Relaxed surfaces of CsGa11Sb12 (C2)

Miller indices refer to the conventional cell with roughly a = 78.3 Å, b = 6.1 Å, c = 6.1 Å, beta = 91.2°. A slab's termination, or an adsorbate's site, needn't be the most stable one. Unless it was free, the lattice is the bulk crystal's, which may come from another functional.

A (100) slab (2 Cs, 22 Ga and 24 Sb atoms), relaxed in r2SCAN+rVV10:
48
Lattice="6.0556 0 0 0 6.0638 0 0 0 54.8006" pbc="T T F"
Cs 3.782 0.995 8.624
Sb 0.796 2.013 10.507
Sb 4.797 4.069 10.507
Ga 5.829 0.013 12.033
Ga 2.799 3.048 12.035
Sb 4.21 1.427 13.589
Sb 1.357 4.635 13.587
Ga 5.811 3.032 14.986
Ga 2.782 0 15.248
Sb 1.228 1.564 16.651
Sb 4.344 4.507 16.65
Ga 5.813 0.004 18.187
Ga 2.786 3.036 18.187
Sb 4.286 1.506 19.723
Sb 1.286 4.566 19.723
Ga 5.813 3.037 21.238
Ga 2.785 0.005 21.279
Sb 1.265 1.528 22.794
Sb 4.306 4.546 22.794
Ga 5.813 0.006 24.329
Ga 2.785 3.038 24.329
Sb 4.298 1.52 25.865
Sb 1.272 4.555 25.865
Ga 2.785 0.006 27.4
Ga 5.813 3.038 27.4
Sb 1.272 1.52 28.936
Sb 4.297 4.555 28.936
Ga 5.812 0.006 30.471
Ga 2.784 3.038 30.471
Sb 4.305 1.528 32.007
Sb 1.263 4.546 32.007
Ga 2.784 0.005 33.522
Ga 5.812 3.037 33.563
Sb 1.284 1.506 35.078
Sb 4.284 4.566 35.078
Ga 5.812 0.004 36.614
Ga 2.784 3.036 36.614
Sb 4.342 1.564 38.15
Sb 1.225 4.507 38.15
Ga 2.788 0 39.553
Ga 5.815 3.032 39.815
Sb 1.359 1.427 41.212
Sb 4.212 4.635 41.214
Ga 5.797 0.013 42.767
Ga 2.771 3.048 42.766
Sb 4.774 2.013 44.294
Sb 0.772 4.069 44.293
Cs 1.788 0.995 46.177
